Relaxed structures from a DFT study of CH3N(CH)CH2CN(CH2)CH3 adsorbed on Co(0001)

They can include metastable forms and reference structures, such as a clean host or a free molecule. Learned potentials proposed many of the starting structures, and made any amorphous part.

A slab (C6Co64H11N2, net moment 101.1 μB), relaxed in rev-vdW-DF2 with the first 32 atoms held:
83
Lattice="9.913 0 0 -4.9565 8.5849 0 0 0 22.5" pbc="T T F"
Co 0 1.431 6
Co 2.478 1.431 6
Co 4.957 1.431 6
Co 7.435 1.431 6
Co -1.239 3.577 6
Co 1.239 3.577 6
Co 3.717 3.577 6
Co 6.196 3.577 6
Co -2.478 5.723 6
Co 0 5.723 6
Co 2.478 5.723 6
Co 4.957 5.723 6
Co -3.717 7.87 6
Co -1.239 7.87 6
Co 1.239 7.87 6
Co 3.717 7.87 6
Co 1.239 0.715 8.001
Co 3.717 0.715 8.001
Co 6.196 0.715 8.001
Co 8.674 0.715 8.001
Co 0 2.862 8.001
Co 2.478 2.862 8.001
Co 4.957 2.862 8.001
Co 7.435 2.862 8.001
Co -1.239 5.008 8.001
Co 1.239 5.008 8.001
Co 3.717 5.008 8.001
Co 6.196 5.008 8.001
Co -2.478 7.154 8.001
Co 0 7.154 8.001
Co 2.478 7.154 8.001
Co 4.957 7.154 8.001
Co 0.014 1.433 9.996
Co 2.485 1.432 10.036
Co 4.967 1.423 10.049
Co -1.245 3.564 10.041
Co 1.24 3.58 10.035
Co 3.712 3.573 10.011
Co 6.201 3.564 10.04
Co -2.473 5.723 10.027
Co 0.004 5.722 10.03
Co 2.478 5.729 10.036
Co 4.955 5.734 10.033
Co -3.727 7.866 10.03
Co -1.238 7.868 10.03
Co 1.249 7.875 10.04
Co 3.726 7.863 10.049
Co 7.422 1.438 10.073
Co 3.736 4.961 11.946
Co 6.198 5.027 11.942
Co 1.221 0.708 11.954
Co 3.706 0.694 11.974
Co 8.681 0.722 11.964
Co 0.009 2.848 11.961
Co 2.476 2.849 11.971
Co 4.955 2.852 12.008
Co -1.232 5.02 11.967
Co 1.228 4.992 11.965
Co 2.452 7.127 12.008
Co -2.493 7.156 11.966
Co -0.024 7.154 11.965
Co 7.449 2.92 12.073
Co 4.944 7.116 12.079
Co 6.204 0.692 12.199
C 7.652 0.327 13.513
C 5.692 2.013 13.526
C 4.212 7.016 13.935
N 2.834 7.519 13.929
N 6.973 2.54 14.055
H 5.005 1.747 14.36
H 4.212 6.008 14.38
H 4.891 7.683 14.499
C 7.671 1.373 14.619
H 6.264 4.452 14.554
H 8.697 1.649 14.925
H 0.951 7.427 14.863
C 6.839 3.639 15.019
H 1.922 5.929 14.954
C 1.964 7.026 15.01
H -2.078 4.017 15.287
H 7.115 1.033 15.522
H 6.312 3.292 15.93
H 2.357 7.329 15.997

A slab (C6Co64H11N2, net moment 101.7 μB), relaxed in rev-vdW-DF2 with the first 32 atoms held:
83
Lattice="9.913 0 0 -4.9565 8.5849 0 0 0 22.5" pbc="T T F"
Co 0 1.431 6
Co 2.478 1.431 6
Co 4.957 1.431 6
Co 7.435 1.431 6
Co -1.239 3.577 6
Co 1.239 3.577 6
Co 3.717 3.577 6
Co 6.196 3.577 6
Co -2.478 5.723 6
Co 0 5.723 6
Co 2.478 5.723 6
Co 4.957 5.723 6
Co -3.717 7.87 6
Co -1.239 7.87 6
Co 1.239 7.87 6
Co 3.717 7.87 6
Co 1.239 0.715 8.001
Co 3.717 0.715 8.001
Co 6.196 0.715 8.001
Co 8.674 0.715 8.001
Co 0 2.862 8.001
Co 2.478 2.862 8.001
Co 4.957 2.862 8.001
Co 7.435 2.862 8.001
Co -1.239 5.008 8.001
Co 1.239 5.008 8.001
Co 3.717 5.008 8.001
Co 6.196 5.008 8.001
Co -2.478 7.154 8.001
Co 0 7.154 8.001
Co 2.478 7.154 8.001
Co 4.957 7.154 8.001
Co 0.014 1.427 10.049
Co 2.467 1.413 10.04
Co 4.953 1.429 10.019
Co 7.442 1.429 10.023
Co -1.218 3.564 10.041
Co 3.72 3.574 10.024
Co 6.205 3.583 10.019
Co -2.472 5.728 10.031
Co 0.005 5.727 10.034
Co 2.483 5.716 10.023
Co 4.96 5.72 10.028
Co -1.233 7.871 10.049
Co 1.238 7.859 10.029
Co 3.724 7.867 10.03
Co 1.233 3.559 10.055
Co -3.71 7.877 10.055
Co 6.207 0.721 11.93
Co 4.993 2.89 11.945
Co -1.231 4.987 11.946
Co 1.25 5.021 11.948
Co 8.608 0.706 11.99
Co 3.761 0.767 12.023
Co 2.53 2.876 11.978
Co 7.409 2.881 11.952
Co 3.716 5.004 11.965
Co 6.202 5.013 11.964
Co -2.467 7.125 12.019
Co -0.002 7.149 12.021
Co 2.466 7.138 11.954
Co 4.955 7.116 11.955
Co 0.001 2.901 12.098
Co 1.222 0.642 12.19
C -0.091 1.33 13.343
C 2.373 1.32 13.518
C -1.38 7.759 13.668
H 8.945 0.777 13.841
N 3.475 0.581 14.019
H -2.286 7.191 14.02
N 0.347 2.459 14.106
H -0.483 7.322 14.15
C 1.749 2.299 14.522
H 2.238 3.29 14.585
H -1.555 3.072 14.732
H 5.347 0.67 14.95
H 4.436 2.198 14.958
C 4.346 1.109 15.071
C -0.533 3.024 15.132
H -0.201 4.045 15.368
H 1.764 1.84 15.537
H -0.51 2.405 16.049
H 3.95 0.855 16.07

A slab (C6Co64H11N2, net moment 101.4 μB), relaxed in rev-vdW-DF2 with the first 32 atoms held:
83
Lattice="9.913 0 0 -4.9565 8.5849 0 0 0 22.5" pbc="T T F"
Co 0 1.431 6
Co 2.478 1.431 6
Co 4.957 1.431 6
Co 7.435 1.431 6
Co -1.239 3.577 6
Co 1.239 3.577 6
Co 3.717 3.577 6
Co 6.196 3.577 6
Co -2.478 5.723 6
Co 0 5.723 6
Co 2.478 5.723 6
Co 4.957 5.723 6
Co -3.717 7.87 6
Co -1.239 7.87 6
Co 1.239 7.87 6
Co 3.717 7.87 6
Co 1.239 0.715 8.001
Co 3.717 0.715 8.001
Co 6.196 0.715 8.001
Co 8.674 0.715 8.001
Co 0 2.862 8.001
Co 2.478 2.862 8.001
Co 4.957 2.862 8.001
Co 7.435 2.862 8.001
Co -1.239 5.008 8.001
Co 1.239 5.008 8.001
Co 3.717 5.008 8.001
Co 6.196 5.008 8.001
Co -2.478 7.154 8.001
Co 0 7.154 8.001
Co 2.478 7.154 8.001
Co 4.957 7.154 8.001
Co 0.007 1.429 10.043
Co 2.485 1.419 10.037
Co 4.954 1.422 10.048
Co 7.448 1.431 10.018
Co -1.236 3.578 10.029
Co 1.24 3.573 10.023
Co 3.721 3.575 10.027
Co 6.2 3.569 10.033
Co -2.475 5.717 10.001
Co 0 5.734 10.041
Co 2.484 5.716 10.02
Co 4.967 5.726 10.031
Co -3.71 7.87 10.046
Co 1.228 7.869 10.038
Co 3.725 7.873 10.034
Co -1.224 7.875 10.078
Co 2.477 7.131 11.932
Co 6.207 0.714 12.006
Co 8.651 0.714 11.996
Co 1.226 0.766 12.02
Co -0.009 2.903 11.956
Co 2.489 2.882 11.956
Co 4.948 2.876 11.968
Co 7.433 2.86 11.964
Co -1.253 5.012 11.96
Co 1.255 4.995 11.963
Co 3.725 5.007 11.962
Co 6.208 5.013 11.956
Co -2.476 7.14 11.983
Co 4.933 7.146 12.009
Co 0.04 7.112 12.078
Co 3.707 0.718 12.189
C 5.109 0.497 13.52
C -2.304 8.236 13.532
C -4.792 8.395 13.647
H 5.058 7.294 13.915
N 1.464 0.357 13.971
N -0.041 7.717 14.063
H 9.287 0.359 14.191
H 5.246 1.231 14.347
H 1.967 7.355 14.555
C -1.397 7.71 14.636
H 0.723 2.085 14.9
C 1.537 1.359 15.041
H 2.494 1.892 14.961
H -1.674 6.687 14.951
C 0.977 7.283 15.027
H 0.795 6.236 15.309
H -1.403 8.367 15.535
H 0.954 7.924 15.93
H 1.442 0.885 16.033

A slab (C6Co64H11N2, net moment 101.9 μB), relaxed in rev-vdW-DF2 with the first 32 atoms held:
83
Lattice="9.913 0 0 -4.9565 8.5849 0 0 0 22.5" pbc="T T F"
Co 0 1.431 6
Co 2.478 1.431 6
Co 4.957 1.431 6
Co 7.435 1.431 6
Co -1.239 3.577 6
Co 1.239 3.577 6
Co 3.717 3.577 6
Co 6.196 3.577 6
Co -2.478 5.723 6
Co 0 5.723 6
Co 2.478 5.723 6
Co 4.957 5.723 6
Co -3.717 7.87 6
Co -1.239 7.87 6
Co 1.239 7.87 6
Co 3.717 7.87 6
Co 1.239 0.715 8.001
Co 3.717 0.715 8.001
Co 6.196 0.715 8.001
Co 8.674 0.715 8.001
Co 0 2.862 8.001
Co 2.478 2.862 8.001
Co 4.957 2.862 8.001
Co 7.435 2.862 8.001
Co -1.239 5.008 8.001
Co 1.239 5.008 8.001
Co 3.717 5.008 8.001
Co 6.196 5.008 8.001
Co -2.478 7.154 8.001
Co 0 7.154 8.001
Co 2.478 7.154 8.001
Co 4.957 7.154 8.001
Co -0.008 1.429 10.043
Co 2.479 1.43 10.016
Co 4.964 1.427 10.035
Co -1.237 3.567 10.047
Co 1.231 3.567 10.043
Co 3.717 3.574 10.027
Co 6.201 3.563 10.032
Co -2.479 5.713 10.017
Co 0.007 5.739 10.032
Co 2.479 5.721 10.026
Co 4.959 5.71 10.024
Co -3.713 7.863 10.006
Co -1.227 7.857 10.042
Co 3.722 7.87 10.024
Co 7.425 1.426 10.05
Co 1.23 7.885 10.081
Co 1.262 0.695 11.931
Co -1.239 5.038 11.942
Co -2.504 7.128 11.949
Co 4.999 7.114 11.941
Co 3.68 0.715 11.978
Co 8.722 0.655 12.016
Co -0.009 2.863 12.031
Co 2.476 2.862 11.961
Co 4.964 2.89 11.956
Co 7.459 2.892 12.024
Co 1.247 4.985 11.952
Co 3.72 5.001 11.968
Co 6.201 4.998 11.963
Co 2.523 7.134 11.972
Co 0.005 7.109 12.109
Co 6.172 0.767 12.21
C 4.871 0.078 13.38
C 7.336 0.12 13.534
C 8.554 2.257 13.671
H 4 0.612 13.887
N 8.453 0.844 14.014
H 7.642 2.814 14.024
N 0.376 7.534 14.131
H -0.472 2.692 14.173
C 1.781 7.705 14.531
H 2.282 6.718 14.572
H -1.511 6.887 14.769
H 0.42 0.745 14.928
H 4.458 7.807 14.946
C 9.33 0.312 15.058
C -0.488 6.957 15.163
H -0.135 5.944 15.402
H 1.805 8.147 15.552
H 8.945 0.568 16.06
H -0.473 7.58 16.078

A slab (C6Co64H11N2, net moment 101.8 μB), relaxed in rev-vdW-DF2 with the first 32 atoms held:
83
Lattice="9.913 0 0 -4.9565 8.5849 0 0 0 22.5" pbc="T T F"
Co 0 1.431 6
Co 2.478 1.431 6
Co 4.957 1.431 6
Co 7.435 1.431 6
Co -1.239 3.577 6
Co 1.239 3.577 6
Co 3.717 3.577 6
Co 6.196 3.577 6
Co -2.478 5.723 6
Co 0 5.723 6
Co 2.478 5.723 6
Co 4.957 5.723 6
Co -3.717 7.87 6
Co -1.239 7.87 6
Co 1.239 7.87 6
Co 3.717 7.87 6
Co 1.239 0.715 8.001
Co 3.717 0.715 8.001
Co 6.196 0.715 8.001
Co 8.674 0.715 8.001
Co 0 2.862 8.001
Co 2.478 2.862 8.001
Co 4.957 2.862 8.001
Co 7.435 2.862 8.001
Co -1.239 5.008 8.001
Co 1.239 5.008 8.001
Co 3.717 5.008 8.001
Co 6.196 5.008 8.001
Co -2.478 7.154 8.001
Co 0 7.154 8.001
Co 2.478 7.154 8.001
Co 4.957 7.154 8.001
Co -0.013 1.415 10.047
Co 2.477 1.427 10.033
Co 4.96 1.438 10.031
Co -1.233 3.572 10.018
Co 1.246 3.575 10.028
Co 3.719 3.571 10.026
Co 6.201 3.572 10.04
Co -2.48 5.719 10.032
Co 0.008 5.724 10.023
Co 2.48 5.735 10.041
Co 4.966 5.721 10.029
Co -3.71 7.872 10.028
Co -1.227 7.87 10.025
Co 1.269 7.868 10.05
Co 7.452 1.426 10.051
Co 3.714 7.877 10.057
Co -1.209 5.031 11.945
Co 3.698 4.981 11.931
Co 1.254 0.734 11.969
Co 3.724 0.703 11.96
Co 6.159 0.72 11.993
Co 0.022 2.861 11.954
Co 2.473 2.855 11.966
Co 4.928 2.862 12.007
Co 7.478 2.906 12.008
Co 1.23 4.993 11.964
Co 6.199 4.999 11.999
Co -2.454 7.148 11.956
Co 5.01 7.102 11.98
Co 0.001 7.164 11.961
Co 2.458 7.106 12.092
Co 8.662 0.749 12.211
C 3.901 7.831 13.332
C 7.212 1.174 13.532
C 6.095 3.4 13.639
H 4.89 7.342 13.735
H 5.121 2.911 13.941
N 7.232 2.56 13.959
H 6.183 4.372 14.159
N 2.8 7.52 14.172
C 7.139 0.165 14.671
H 3.398 5.573 14.664
H -0.835 2.443 14.942
H -1.553 4.073 14.871
C 8.138 3.006 15.021
H 1.141 8.549 14.981
C 2.906 6.431 15.143
H 1.897 6.125 15.453
H 7.71 0.504 15.563
H 7.683 2.861 16.017
H 3.485 6.752 16.029
